Relaxed structures from a DFT study of these cases:
- solid Al(C5H6ClO2)3 (C5H6ClO2 has SMILES CC(=O)C(Cl)=C(C)[O-]); molecular crystal, 2 formula units per primitive cell
- gaseous Al(C5H6ClO2)3 (C5H6ClO2 has SMILES CC(=O)C(Cl)=C(C)[O-]); 2 formula units per primitive cell

They can include metastable forms, forms that only their symmetry keeps from distorting, and reference structures, such as a clean host or a free molecule. Many lattices were held, and may come from another functional.

The crystal (Al(C5H6ClO2)3), relaxed in rev-vdW-DF2 with the lattice free:
{"group": "C2/c", "cell": {"a": 12.623, "b": 9.83, "c": 15.276, "beta": 106.81}, "sites": [["Al", "4e", 0, 0.3557, 0.25], ["C", "4e", 0, 0.3111, 0.75], ["C", "8f", 0.0033, 0.2857, 0.4352], ["C", "8f", 0.0449, 0.3098, 0.9872], ["C", "8f", 0.0892, 0.1906, 0.4439], ["C", "8f", 0.1023, 0.3785, 0.7859], ["C", "8f", 0.1391, 0.1623, 0.3741], ["C", "8f", 0.2082, 0.3009, 0.8213], ["C", "8f", 0.2312, 0.0611, 0.39], ["Cl", "4e", 0, 0.1328, 0.75], ["Cl", "8f", 0.1392, 0.1045, 0.5481], ["H", "8f", 0.0162, 0.3595, 0.5706], ["H", "8f", 0.0665, 0.2125, 0.9609], ["H", "8f", 0.1178, 0.3757, 0.0102], ["H", "8f", 0.197, 0.4025, 0.5549], ["H", "8f", 0.2058, 0.0359, 0.9137], ["H", "8f", 0.2092, 0.2484, 0.8854], ["H", "8f", 0.218, 0.2223, 0.773], ["H", "8f", 0.2215, 0.1285, 0.1648], ["H", "8f", 0.2451, 0.4557, 0.6728], ["O", "8f", 0.0362, 0.3567, 0.1378], ["O", "8f", 0.1084, 0.2209, 0.2957], ["O", "8f", 0.1094, 0.4911, 0.291]]}

A free molecule (1 Al, 15 C, 3 Cl, 18 H and 6 O atoms), relaxed in rev-vdW-DF2:
43
pbc="F F F"
H -2.801 3.983 0.385
H -3.58 2.98 1.609
H -3.573 2.436 -0.108
H 0.869 2.479 4.168
H 1.698 3.479 2.976
H 2.244 1.784 3.238
H -1.726 -3.987 2.242
H -3.164 -2.97 2.319
H -1.666 -2.448 3.172
H -1.64 -1.758 -3.535
H -3.144 -2.442 -2.82
H -1.705 -3.455 -2.937
H 1.462 2.961 -2.711
H 2.374 1.835 -3.777
H 3.221 2.661 -2.47
H 3.094 -2.959 0.074
H 4.472 -1.874 -0.329
H 3.639 -2.73 -1.627
Cl -1.157 4.045 2.799
Cl -2.997 -4.017 -0.384
Cl 4.253 -0.05 -2.583
O -1.506 1.174 0.139
O 0.803 0.904 1.484
O -0.845 -1.174 1.267
O -0.846 -0.89 -1.403
O 0.796 1.187 -1.182
O 1.455 -1.163 -0.058
C -0.774 2.621 1.855
C -1.976 -2.603 -0.234
C 2.769 -0.021 -1.654
C -1.707 2.199 0.884
C 0.44 1.954 2.125
C -1.597 -2.193 1.062
C -1.591 -1.935 -1.416
C 1.907 1.084 -1.816
C 2.514 -1.1 -0.78
C -2.996 2.939 0.676
C 1.374 2.449 3.191
C -2.064 -2.94 2.277
C -2.044 -2.422 -2.762
C 2.257 2.208 -2.748
C 3.485 -2.239 -0.653
Al -0.026 0.007 0.044

A free molecule (1 Al, 15 C, 3 Cl, 18 H and 6 O atoms), relaxed in rev-vdW-DF2:
43
pbc="F F F"
H 1.391 -2.806 -3.632
H 2.027 -3.808 -2.327
H 2.698 -2.156 -2.582
H -2.542 -4.115 -0.042
H -3.304 -3.13 -1.29
H -3.324 -2.559 0.416
H 2.366 -0.643 4.333
H 3.315 -1.711 3.298
H 1.563 -2.046 3.543
H 2.999 3.15 -0.507
H 4.419 2.286 0.182
H 3.473 3.354 1.218
H -2.209 2.965 -3.119
H -3.251 1.543 -3.071
H -1.561 1.377 -3.666
H -2.088 2.303 2.988
H -3.662 2.256 2.121
H -2.618 3.665 1.934
Cl -0.829 -4.253 -2.375
Cl 4.197 1.016 2.793
Cl -3.752 3.144 -0.674
O 1.115 -1.099 -1.063
O -1.277 -1.269 0.144
O 0.894 -0.746 1.596
O 1.471 1.318 -0.022
O -0.706 0.789 -1.463
O -0.927 1.145 1.188
C -0.477 -2.795 -1.471
C 2.768 0.67 1.842
C -2.363 2.108 -0.419
C 0.777 -2.179 -1.67
C -1.446 -2.332 -0.556
C 1.961 -0.42 2.231
C 2.493 1.498 0.733
C -1.725 1.564 -1.554
C -1.925 1.901 0.906
C 1.791 -2.77 -2.606
C -2.734 -3.075 -0.35
C 2.317 -1.26 3.422
C 3.397 2.644 0.38
C -2.21 1.878 -2.94
C -2.608 2.572 2.062
Al 0.103 0.025 0.069
